Relaxed surfaces of LaPt4In6 (I-42m)

Miller indices refer to the conventional cell with roughly a = 7.1 Å, c = 10.1 Å. A slab's termination, or an adsorbate's site, needn't be the most stable one. Unless it was free, the lattice is the bulk crystal's, which may come from another functional.

A (110) slab (12 In, 2 La and 8 Pt atoms), relaxed in r2SCAN with the first 9 atoms held:
22
Lattice="7.0423 0 0 0.0134 7.0423 0 0 0 23.9136" pbc="T T F"
In 1.764 1.761 10.312
In 5.292 5.282 10.312
Pt 6.513 0.531 10.979
In 1.44 5.613 11.109
In 4.416 0.232 12.804
Pt 1.822 0.759 12.804
In 6.815 2.627 12.804
La 3.528 3.521 12.804
Pt 6.293 5.222 12.804
In 1.062 3.566 7.664
In 3.488 5.987 7.664
Pt 2.656 1.427 7.867
Pt 5.624 4.389 7.867
La 0.119 6.936 7.961
In 4.962 2.085 9.329
Pt 3.017 4.033 9.595
In 1.451 5.602 14.548
Pt 6.546 0.497 14.575
In 1.588 1.846 15.397
In 5.206 5.458 15.397
Pt 3.183 3.867 15.638
In 5.007 2.039 15.96

A (110) slab (12 In, 2 La and 8 Pt atoms), relaxed in r2SCAN with the first 11 atoms held:
22
Lattice="7.0423 0 0 0.0134 7.0423 0 0 0 23.9136" pbc="T T F"
In 1.062 3.566 6.414
In 3.488 5.987 6.414
Pt 2.656 1.427 6.617
Pt 5.624 4.389 6.617
La 0.119 6.936 6.711
In 4.962 2.085 8.079
Pt 3.017 4.033 8.345
In 1.764 1.761 9.062
In 5.292 5.282 9.062
Pt 6.513 0.531 9.729
In 1.44 5.613 9.859
In 4.373 0.262 11.438
In 6.786 2.67 11.438
La 3.497 3.552 11.544
Pt 1.796 0.784 11.579
Pt 6.268 5.248 11.579
Pt 6.494 0.549 13.258
In 1.406 5.647 13.31
In 1.508 1.923 14.12
In 5.13 5.538 14.12
Pt 3.137 3.912 14.382
In 4.963 2.083 14.657

A (110) slab with C added as an adsorbate (1 C, 12 In, 2 La and 8 Pt atoms), relaxed in r2SCAN with the first 11 atoms held:
23
Lattice="7.0423 0 0 0.0134 7.0423 0 0 0 23.9136" pbc="T T F"
In 5.007 2.039 6.703
Pt 3.183 3.867 7.025
In 1.588 1.846 7.267
In 5.206 5.458 7.267
Pt 6.546 0.497 8.089
In 1.451 5.602 8.116
In 4.416 0.232 9.859
Pt 1.822 0.759 9.859
In 6.815 2.627 9.859
La 3.528 3.521 9.859
Pt 6.293 5.222 9.859
In 1.458 5.588 11.597
Pt 6.533 0.502 11.658
In 5.23 5.309 12.305
In 1.701 1.812 12.361
In 5.004 2.11 13.103
Pt 3.04 4.018 13.087
Pt 5.54 4.31 14.717
Pt 2.741 1.561 14.79
La 6.849 0.004 14.874
C 4.538 0.836 15.021
In 0.981 3.573 15.02
In 3.359 5.949 14.997

A (110) slab with C added as an adsorbate (1 C, 12 In, 2 La and 8 Pt atoms), relaxed in r2SCAN with the first 11 atoms held:
23
Lattice="7.0423 0 0 0.0134 7.0423 0 0 0 23.9136" pbc="T T F"
In 5.007 2.039 6.703
Pt 3.183 3.867 7.025
In 1.588 1.846 7.267
In 5.206 5.458 7.267
Pt 6.546 0.497 8.089
In 1.451 5.602 8.116
In 4.416 0.232 9.859
Pt 1.822 0.759 9.859
In 6.815 2.627 9.859
La 3.528 3.521 9.859
Pt 6.293 5.222 9.859
In 1.467 5.585 11.543
Pt 6.572 0.469 11.643
In 1.743 1.734 12.424
In 5.319 5.301 12.427
In 4.9 2.138 12.706
Pt 2.983 4.066 13.068
Pt 3.051 1.742 14.796
Pt 5.307 3.988 14.793
In 0.932 3.808 14.872
In 3.25 6.119 14.87
La 6.669 0.384 14.956
C 5.001 2.039 15.132

A (110) slab with O added as an adsorbate (12 In, 2 La, 1 O and 8 Pt atoms), relaxed in r2SCAN with the first 11 atoms held:
23
Lattice="7.0423 0 0 0.0134 7.0423 0 0 0 23.9136" pbc="T T F"
In 5.007 2.039 6.703
Pt 3.183 3.867 7.025
In 1.588 1.846 7.267
In 5.206 5.458 7.267
Pt 6.546 0.497 8.089
In 1.451 5.602 8.116
In 4.416 0.232 9.859
Pt 1.822 0.759 9.859
In 6.815 2.627 9.859
La 3.528 3.521 9.859
Pt 6.293 5.222 9.859
In 1.465 5.588 11.551
Pt 6.541 0.502 11.681
In 1.693 1.83 12.341
In 5.222 5.352 12.341
Pt 3.066 3.984 12.947
In 5.053 1.993 13.282
Pt 2.789 1.553 14.714
Pt 5.497 4.257 14.714
La 0.384 6.671 14.909
In 0.859 3.279 15.321
In 3.775 6.19 15.321
O 1.818 5.234 15.568

A (110) slab with O added as an adsorbate (12 In, 2 La, 1 O and 8 Pt atoms), relaxed in r2SCAN with the first 11 atoms held:
23
Lattice="7.0423 0 0 0.0134 7.0423 0 0 0 23.9136" pbc="T T F"
In 5.007 2.039 6.703
Pt 3.183 3.867 7.025
In 1.588 1.846 7.267
In 5.206 5.458 7.267
Pt 6.546 0.497 8.089
In 1.451 5.602 8.116
In 4.416 0.232 9.859
Pt 1.822 0.759 9.859
In 6.815 2.627 9.859
La 3.528 3.521 9.859
Pt 6.293 5.222 9.859
In 1.478 5.574 11.507
Pt 6.536 0.506 11.656
In 1.634 1.896 12.34
In 5.155 5.412 12.34
Pt 3.06 3.989 13
In 5.083 1.965 13.386
La 0.55 6.501 14.74
Pt 2.635 1.719 14.758
Pt 5.334 4.413 14.76
O 6.114 0.929 15.343
In 0.324 2.869 15.536
In 4.184 6.726 15.537

A (110) slab (12 In, 2 La and 8 Pt atoms), relaxed in r2SCAN with the first 11 atoms held:
22
Lattice="7.0423 0 0 0.0134 7.0423 0 0 0 23.9136" pbc="T T F"
In 5.007 2.039 6.703
Pt 3.183 3.867 7.025
In 1.588 1.846 7.267
In 5.206 5.458 7.267
Pt 6.546 0.497 8.089
In 1.451 5.602 8.116
In 4.416 0.232 9.859
Pt 1.822 0.759 9.859
In 6.815 2.627 9.859
La 3.528 3.521 9.859
Pt 6.293 5.222 9.859
In 1.452 5.601 11.597
Pt 6.516 0.527 11.732
In 1.763 1.863 12.284
In 5.189 5.282 12.284
Pt 2.985 4.065 13.158
In 4.945 2.101 13.353
La 0.104 6.951 14.649
Pt 2.615 1.489 14.761
Pt 5.562 4.43 14.761
In 0.978 3.577 15.016
In 3.477 6.071 15.016

A (001) slab (18 In, 3 La and 12 Pt atoms), relaxed in r2SCAN+rVV10:
33
Lattice="7.0142 0 0 0 7.0142 0 0 0 29.579" pbc="T T F"
In 5.939 1.076 7.688
In 1.076 5.939 7.688
Pt 1.283 1.283 9.225
Pt 5.731 5.731 9.225
In 3.507 0 9.6
In 0 3.507 9.6
La 3.507 3.507 9.664
Pt 5.69 1.324 10.545
Pt 1.324 5.69 10.545
In 1.167 1.167 11.877
In 5.847 5.847 11.877
In 4.675 2.34 12.74
In 2.34 4.675 12.74
Pt 2.218 2.218 14.068
Pt 4.796 4.796 14.068
La 0 0 14.789
In 3.507 0 14.789
In 0 3.507 14.789
Pt 4.796 2.218 15.511
Pt 2.218 4.796 15.511
In 2.34 2.34 16.839
In 4.675 4.675 16.839
In 5.847 1.167 17.702
In 1.167 5.847 17.702
Pt 1.324 1.324 19.034
Pt 5.69 5.69 19.034
La 3.507 3.507 19.915
In 3.507 0 19.979
In 0 3.507 19.979
Pt 5.731 1.283 20.354
Pt 1.283 5.731 20.354
In 1.076 1.076 21.891
In 5.939 5.939 21.891

A (102) slab (36 In, 6 La and 24 Pt atoms), relaxed in r2SCAN+rVV10:
66
Lattice="7.0142 0 0 0 17.1757 0 0 0 27.8987" pbc="T T F"
In 5.172 4.712 7.926
Pt 5.748 2.196 8.409
In 1.125 14.075 8.436
In 0.117 17.147 8.758
La 3.755 16.919 8.867
In 0.099 8.765 9.038
In 1.202 2.819 9.113
Pt 5.037 7.068 9.184
Pt 4.703 9.858 9.457
In 2.269 10.877 9.676
In 5.804 12.217 9.673
Pt 5.786 14.978 9.695
Pt 2.377 8.205 10.274
In 3.274 5.692 10.568
In 4.601 2.541 10.682
Pt 1.377 15.795 10.717
La 6.899 5.655 10.795
In 3.517 14.226 10.882
Pt 1.218 12.885 11.03
Pt 2.157 3.512 11.502
In 4.703 8.352 11.612
In 2.396 0.696 11.916
In 5.947 16.451 11.944
Pt 5.725 13.636 12.263
In 1.202 8.297 12.638
Pt 4.754 4.378 12.708
La 3.55 11.376 12.808
In 7.01 11.374 12.827
In 6.998 2.845 12.875
Pt 4.845 1.34 13.166
In 1.207 14.542 13.236
In 2.344 5.102 13.784
Pt 5.812 9.157 13.78
Pt 2.304 2.273 14.119
In 5.851 6.328 14.115
Pt 1.337 10.09 14.733
In 4.714 14.064 14.663
In 3.491 8.585 15.024
La 0.043 0.054 15.091
In 3.503 0.057 15.071
Pt 1.247 7.052 15.191
In 4.709 3.134 15.26
Pt 2.218 14.969 15.636
In 5.903 10.734 15.983
In 2.44 12.155 15.955
In 1.196 3.078 16.287
Pt 5.664 7.918 16.397
Pt 4.725 15.721 16.869
In 0.01 14.38 17.017
La 3.392 5.775 17.104
In 1.094 8.889 17.217
Pt 4.884 12.811 17.181
In 6.781 5.738 17.331
Pt 5.884 3.225 17.625
In 5.776 0.553 18.222
Pt 2.279 13.628 18.203
In 2.296 16.389 18.225
Pt 1.196 1.572 18.442
Pt 1.53 4.362 18.715
In 4.709 8.611 18.785
In 3.606 2.666 18.861
La 0.248 11.687 19.032
In 3.624 11.459 19.141
Pt 2.24 9.234 19.49
In 4.632 14.531 19.463
In 1.665 6.718 19.972

A (321) slab (36 In, 6 La and 24 Pt atoms), relaxed in r2SCAN+rVV10 with the first 26 atoms held:
66
Lattice="7.0108 0 0 -3.5224 18.2153 0 0 0 27.5568" pbc="T T F"
Pt -0.763 16.579 11.638
In 4.926 5.206 11.811
La 0 0 12.101
In -1.761 9.108 12.101
In 3.279 0.848 12.341
Pt -0.542 13.842 12.74
Pt 5.308 2.654 12.852
In 0.878 3.156 12.994
Pt 2.967 10.102 13.083
In 1.741 12.481 13.055
In 1.41 15.752 13.168
Pt 2.753 5.11 13.547
In -2.092 11.952 13.719
La -0.007 6.746 14.01
In -1.768 15.854 14.01
In 3.272 7.593 14.25
Pt 2.974 2.373 14.649
Pt -1.71 9.4 14.761
In 0.871 9.902 14.903
In 5.256 1.011 14.964
Pt 2.96 16.848 14.992
In 4.926 4.282 15.076
Pt 2.746 11.855 15.456
In 1.424 0.483 15.628
In 1.748 4.384 15.919
La -0.014 13.492 15.919
Pt 6.154 3.479 8.143
In -0.068 5.943 8.306
La 3.667 4.892 8.528
In 4.495 8.139 8.997
Pt 2.052 7.274 9.114
In -1.726 17.08 9.092
Pt 6.703 0.364 9.242
In 1.343 2.39 9.356
Pt -0.412 14.875 9.531
In 1.676 16.458 9.682
Pt -0.827 9.948 9.832
In 5.068 2.177 10.149
In -0.041 12.355 10.179
La 3.544 11.475 10.305
Pt -0.566 7.133 10.784
Pt 1.9 14.043 10.93
In -2.595 14.6 11.101
Pt 2.962 3.405 11.164
In 1.62 5.724 11.201
In 1.423 9.037 11.153
In 3.254 14.34 16.071
Pt 2.973 9.126 16.523
In 0.823 16.677 16.618
Pt -1.731 16.093 16.668
Pt -0.459 5.504 16.911
In 5.217 7.758 16.928
In 4.869 11.027 17.06
Pt 6.136 0.474 17.492
In 1.701 7.082 17.559
La 3.535 2.071 17.774
In 1.584 10.882 17.868
In -0.102 2.924 18.173
Pt 2.902 15.952 18.347
Pt 2.036 4.493 18.506
Pt -0.405 12.396 18.54
In 4.54 5.189 18.605
In -2.094 17.791 18.802
In -2.052 14.378 18.861
In 1.378 14.109 19.319
In 1.06 17.55 19.557

A (215) slab (42 In, 7 La and 28 Pt atoms), relaxed in r2SCAN+rVV10 with the first 29 atoms held:
77
Lattice="12.147 0 0 -2.0212 11.9777 0 0 0 27.3249" pbc="T T F"
In 3.034 5.65 11.682
In 8.279 6.026 11.687
In -0.564 10.043 11.732
La 8.097 11.639 11.682
Pt 7.114 8.552 11.781
In 4.553 0.204 12.206
In 5.059 10.1 12.52
Pt 7.237 0.791 12.648
Pt 11.711 2.234 12.847
In 5.939 3.249 12.779
Pt 10.364 4.867 12.803
In 9.105 2.571 13.357
In 2.204 2.947 13.363
In 5.507 6.964 13.407
La 2.021 8.56 13.357
Pt 1.038 5.473 13.457
In 8.603 9.103 13.881
In -1.017 7.021 14.195
Pt -0.86 9.689 14.324
In 12.01 0.17 14.454
Pt 4.288 1.788 14.478
Pt 3.614 11.132 14.522
La 8.093 5.481 15.033
In 1.009 11.47 15.033
In 6.254 11.846 15.038
Pt 7.11 2.394 15.132
In -0.568 3.885 15.083
In 2.528 6.024 15.557
In 5.055 3.942 15.871
In 10.777 0.842 8.37
La 9.912 5.973 8.427
Pt 9.241 3.048 8.548
In 1.481 5.467 8.629
In 4.459 6.235 8.82
In 6.904 4.286 8.854
In 3.661 11.481 9.105
In 5.622 9.027 9.198
Pt 6.588 11.453 9.167
Pt 7.234 6.872 9.377
In 8.716 9.062 9.427
Pt -1.73 11.033 9.532
Pt -0.725 8.361 9.573
In 1.941 8.902 9.866
La 3.972 2.822 10.014
In 7.511 1.684 10.131
Pt 1.133 11.529 10.124
In 10.794 3.401 10.544
In 1.102 1.236 10.708
Pt 1.281 3.872 10.928
Pt 5.651 5.307 11.201
In -0.196 6.367 11.166
Pt 4.138 7.97 11.189
Pt 5.208 6.593 15.992
In 4.01 9.029 15.994
Pt 9.701 8.122 16.221
Pt 8.285 10.69 16.259
In 5.635 0.746 16.724
Pt -1.045 11.355 16.773
In 0.125 8.77 16.896
La 2.272 2.224 17.146
In 7.179 8.129 17.086
In 11.057 1.082 17.414
In 8.493 2.897 17.424
Pt 11.137 3.692 17.622
Pt 7.085 5.196 17.748
Pt 2.337 7.59 17.739
Pt 3.43 4.889 17.808
In 9.79 5.981 17.875
In 0.833 5.436 18.382
Pt 4.971 8.759 18.43
La 6.234 11.156 18.393
In 9.601 9.751 18.609
Pt 4.299 0.7 18.945
In 2.653 9.994 18.941
In 5.239 3.202 19.018
In -0.028 11.45 19.271
In 5.116 6.329 19.389

A (323) slab (42 In, 7 La and 28 Pt atoms), relaxed in r2SCAN+rVV10 with the first 28 atoms held:
77
Lattice="12.147 0 0 -2.0173 11.9724 0 0 0 27.6305" pbc="T T F"
Pt 3.008 3.928 11.634
In 1.519 6.096 11.753
Pt 10.554 1.657 11.936
In 1.013 2.225 12.164
Pt 10.982 6.648 12.239
In 7.914 2.306 12.532
Pt 1.783 8.64 12.849
In 4.179 1.794 12.944
In 5.063 4.962 13.003
La 4.054 10.949 13.003
In 10.686 4.179 13.105
Pt -1.038 9.403 13.311
In 9.619 11.571 13.429
Pt 6.508 7.131 13.612
In 9.113 7.7 13.841
Pt 8.952 0.15 13.915
In 3.868 7.78 14.208
Pt -0.246 2.142 14.525
In 0.133 7.269 14.621
La 2.025 4.451 14.679
In 1.017 10.437 14.679
In 6.64 9.653 14.782
Pt 9.08 2.905 14.987
In 7.59 5.072 15.105
Pt 4.479 0.633 15.289
In 7.084 1.202 15.517
Pt 4.906 5.624 15.591
In 1.839 1.282 15.884
Pt -0.246 4.524 8.18
La 1.775 6.539 8.27
In 7.435 7.164 8.282
In 6.816 3.491 8.508
Pt 8.949 4.945 8.524
Pt 4.377 2.741 8.946
In 1.8 3.137 8.921
Pt 4.968 7.781 9.114
In 10.783 6.565 9.38
In 10.265 2.945 9.659
In 4.496 5.3 9.742
Pt 7.664 9.481 9.671
La 0.039 0.062 9.753
In 5.403 0.567 10.011
In 2.874 8.975 10.239
Pt 4.984 10.458 10.162
Pt 0.423 8.137 10.383
Pt 2.704 1.119 10.493
In 9.918 8.942 10.883
Pt 5.903 3.237 11.186
In 7.071 11.599 11.169
La 8.09 5.439 11.271
In 6.07 8.346 11.439
In 0.539 10.678 11.442
In 11.128 4.075 16.21
In 10.264 0.805 16.259
In 4.643 3.123 16.252
Pt 7.896 7.646 16.289
La 10.028 9.929 16.418
Pt 5.078 8.383 16.616
In 3.581 10.539 16.876
Pt 0.552 6.063 17.002
In 3.061 6.796 17.274
Pt 0.799 11.089 17.295
In 9.968 6.741 17.711
In 0.568 8.551 17.887
Pt 5.963 1.393 17.965
La 8.168 3.473 17.989
In 6.156 6.217 17.977
In 6.997 9.473 18.129
Pt 3.04 1.968 18.216
In 1.302 3.902 18.512
Pt 8.551 11.583 18.563
Pt 10.785 4.448 18.8
In 0.971 0.28 18.901
In 8.038 0.219 19.081
In 4.856 3.714 19.244
In 2.292 11.858 19.461
In 10.74 2.002 19.728

A (321) slab (36 In, 6 La and 24 Pt atoms), relaxed in r2SCAN+rVV10 with the first 25 atoms held:
66
Lattice="7.0108 0 0 -3.5224 18.2153 0 0 0 28.5391" pbc="T T F"
La 0 0 12.101
In -1.761 9.108 12.101
In 3.279 0.848 12.341
Pt -0.542 13.842 12.74
Pt 5.308 2.654 12.852
In 0.878 3.156 12.994
Pt 2.967 10.102 13.083
In 1.741 12.481 13.055
In 1.41 15.752 13.168
Pt 2.753 5.11 13.547
In -2.092 11.952 13.719
La -0.007 6.746 14.01
In -1.768 15.854 14.01
In 3.272 7.593 14.25
Pt 2.974 2.373 14.649
Pt -1.71 9.4 14.761
In 0.871 9.902 14.903
In 5.256 1.011 14.964
Pt 2.96 16.848 14.992
In 4.926 4.282 15.076
Pt 2.746 11.855 15.456
In 1.424 0.483 15.628
In 1.748 4.384 15.919
La -0.014 13.492 15.919
In 3.265 14.339 16.159
Pt 6.155 3.597 8.147
In -0.032 6.056 8.291
La 3.689 4.953 8.531
In 4.559 8.227 8.982
Pt 2.115 7.338 9.134
In -1.448 17.396 9.233
Pt 6.698 0.278 9.301
In 1.269 2.426 9.398
In 1.478 16.47 9.755
Pt -0.859 10.122 9.856
In 5.076 2.18 10.107
La 3.542 11.513 10.332
In -0.07 12.565 10.253
Pt -0.54 7.171 10.789
Pt 1.921 14.134 10.971
Pt 2.974 3.424 11.144
In -2.557 14.704 11.084
In 1.653 5.763 11.203
In 1.384 9.098 11.153
Pt -0.704 16.58 11.642
In 4.973 5.218 11.785
Pt 2.968 9.07 16.561
Pt -1.756 16.142 16.711
In 0.826 16.654 16.695
In 5.268 7.701 16.888
Pt -0.483 5.345 17.042
In 4.855 10.998 17.065
Pt 6.211 0.423 17.412
La 3.86 2.309 17.588
In 1.685 7.009 17.583
In 1.577 10.879 17.862
In 0.146 2.756 18.302
Pt -0.427 12.396 18.534
Pt 2.846 16.004 18.493
Pt 2.118 4.5 18.621
In 4.566 5.355 18.809
In -2.093 14.374 18.867
In -2.124 17.77 18.862
In 1.327 14.123 19.35
In 1.11 17.947 19.616
Pt 2.447 1.783 19.711

A (213) slab (30 In, 5 La and 20 Pt atoms), relaxed in r2SCAN+rVV10 with the first 19 atoms held:
55
Lattice="7.0108 0 0 3.5088 15.2867 0 0 0 26.9126" pbc="T T F"
In 1.748 1.208 12.269
Pt 4.03 6.973 12.369
In 6.126 8.8 12.488
In 7.234 13.881 12.549
In 5.58 1.895 12.767
Pt 7.753 3.634 12.787
Pt 8.707 8.68 12.996
Pt 4.03 10.487 13.197
In 1.748 6.036 13.406
La 3.502 13.679 13.406
In 5.58 5.199 13.545
In 8.758 10.863 14.543
Pt 0.522 1.341 14.644
In 2.618 3.168 14.763
In 3.725 8.25 14.823
In 5.58 11.55 15.042
Pt 7.753 13.289 15.061
Pt 5.199 3.049 15.271
Pt 7.532 4.856 15.472
In 2.506 5.048 7.82
In 5.458 13.086 8.179
Pt 7.517 3.339 8.318
In 5.24 1.886 8.553
Pt 5.004 4.579 8.616
Pt 7.415 14.82 8.621
In 3.166 11.326 8.706
In 1.789 1.143 8.795
Pt 7.413 6.419 8.822
La 6.7 9.654 8.858
In 4.956 6.957 9.735
Pt 7.692 12.277 9.706
In 9.587 14.367 10.145
In 2.034 7.682 10.432
Pt 4.235 9.41 10.495
In 6.884 4.476 10.562
Pt 5.174 14.331 10.719
Pt 4.034 0.911 10.921
La 3.365 3.943 10.926
In 5.452 11.724 11.236
In 8.947 10.833 11.453
In 5.602 14.814 15.609
In 5.359 0.324 15.723
La 6.98 8.04 15.767
Pt 7.476 10.969 16.903
In 5.271 5.248 16.956
In 7.294 2.567 17.155
In 2.291 5.878 17.166
Pt 4.25 7.703 17.301
Pt 5.143 12.728 17.431
In 9.452 12.831 17.457
Pt 7.282 14.667 17.67
La 3.613 2.168 17.831
In 2.282 9.377 17.913
In 5.246 10.1 18.049
In 4.684 15.09 18.614

A (411) slab (42 In, 7 La and 28 Pt atoms), relaxed in r2SCAN+rVV10 with the first 29 atoms held:
77
Lattice="12.147 0 0 -2.033 11.9697 0 0 0 27.2224" pbc="T T F"
Pt 2.45 9.309 11.531
In 9.109 1.539 11.808
Pt 0.979 4.398 11.832
In 3.532 11.824 11.907
In 2.585 2.17 12.283
In 5.885 6.184 12.328
In 2.15 6.839 12.391
La 0 0 12.646
In -1.017 5.985 12.646
Pt 3.8 4.619 12.696
Pt 6.923 8.692 12.85
Pt 8.525 6.231 13.207
Pt 7.055 1.319 13.509
In 1.005 10.431 13.485
In 9.607 8.746 13.583
In -0.186 3.106 14.004
In 6.628 11.062 13.96
In 8.226 3.76 14.068
In 5.059 2.906 14.323
La 4.042 8.891 14.323
Pt 9.876 1.54 14.372
Pt 0.852 5.614 14.527
Pt 2.453 3.152 14.884
In 7.08 7.352 15.161
Pt -1.05 10.211 15.186
In 3.536 5.668 15.26
In 0.556 7.983 15.637
In 5.889 0.028 15.681
In 2.154 0.682 15.745
Pt 2.932 6.075 8.189
In 9.165 7.424 8.292
In 4.442 1.005 8.445
Pt 4.722 3.628 8.403
In 2.684 8.605 8.649
In 5.61 6.138 8.659
Pt 1.101 10.709 8.761
In 8.085 0.24 8.997
In 0.908 0.018 9.149
La 0.147 6.239 9.343
Pt 3.829 10.936 9.431
Pt 8.866 2.828 9.589
Pt 10.638 0.462 9.95
In 11.585 2.965 10.141
In 2.974 4.38 10.134
Pt 7.173 7.433 10.241
In 8.743 5.223 10.607
In 8.269 9.887 10.574
In -0.158 9.244 10.674
La 6.128 3.048 10.781
In 5.104 9.068 10.834
Pt 9.914 7.691 10.989
Pt 0.727 11.796 11.244
In 9.144 11.815 15.946
La 10.095 5.901 15.998
Pt 1.811 10.408 16.009
Pt 6.844 2.516 16.351
Pt 8.558 0.114 16.696
In 0.905 4.181 16.744
Pt 5.004 7.244 16.847
In 9.522 2.667 17.03
In 6.578 4.959 17.336
In 6.373 9.502 17.405
La 3.982 2.777 17.633
Pt 7.938 7.245 17.682
In 2.973 8.672 17.754
In 9.907 8.973 17.766
Pt -1.28 11.499 17.994
Pt 0.366 9.019 18.1
Pt 11.165 4.148 18.546
In 6.645 0.738 18.61
In 1.434 11.497 18.577
In 3.9 5.946 18.882
In 0.317 6.56 19.034
In 0.629 1.955 19.087
La 8.201 11.791 19.084
Pt 1.914 4.304 19.164
In 9.171 5.616 19.338

A (105) slab (36 In, 6 La and 24 Pt atoms), relaxed in r2SCAN+rVV10 with the first 26 atoms held:
66
Lattice="7.0142 0 0 -3.5071 18.2222 0 0 0 26.7889" pbc="T T F"
In 1.2 1.954 11.277
Pt 1.277 6.666 11.262
In -1.2 16.55 11.34
In 3.507 8.097 11.635
In 2.307 17.867 11.93
Pt 1.277 9.529 12.007
In 1.2 14.24 11.992
Pt 5.738 2.373 12.475
In 0 4.722 12.588
La 3.507 4.722 12.588
Pt -1.277 7.072 12.701
In -1.2 9.8 13.247
In -2.307 13.427 13.184
Pt -2.231 18.138 13.17
In 3.507 1.347 13.542
In 2.307 11.117 13.837
Pt 1.277 2.779 13.914
In 1.2 7.49 13.9
Pt 2.231 13.845 14.383
La 0 16.195 14.496
In 3.507 16.195 14.496
Pt 5.738 0.322 14.608
In 4.707 6.677 15.092
Pt 4.784 11.388 15.077
In 5.814 3.05 15.154
In 0 12.82 15.449
In 0.023 14.187 7.556
In -0.227 3.443 8.156
In 3.841 7.722 8.494
Pt 4.544 4.847 8.596
In 3.605 0.14 8.67
Pt -1.304 16.131 8.751
La -3.359 18.051 8.758
Pt 2.106 2.392 8.907
In 2.047 5.094 9.284
In 1.129 8.702 9.277
In 3.583 14.73 9.389
Pt 1.444 13.285 9.568
In -0.953 6.365 9.944
Pt 1.373 16.325 9.998
In 4.591 2.58 10.054
In -0.136 11.407 10.44
Pt -1.327 9.048 10.495
La 3.434 11.395 10.489
Pt -1.278 13.814 10.797
In 1.149 0.781 15.745
In 2.43 4.427 15.657
Pt -2.199 14.332 15.837
Pt 2.248 7.141 16.29
La -0.018 9.46 16.543
Pt 2.188 11.794 16.552
In 3.467 9.491 16.675
Pt 5.007 4.635 17.076
In 1.267 17.951 17.13
In 2.46 14.549 17.175
Pt 0.012 15.469 17.231
Pt 5.017 7.575 17.53
In 0.174 6.155 17.742
In 4.602 12.268 17.764
Pt 2.296 0.444 18
In -2.383 16.318 18.053
In 3.869 2.531 18.277
La 0.367 2.782 18.301
Pt 2.338 4.747 18.269
In 0.356 12.848 18.472
In 3.513 6.763 19.516
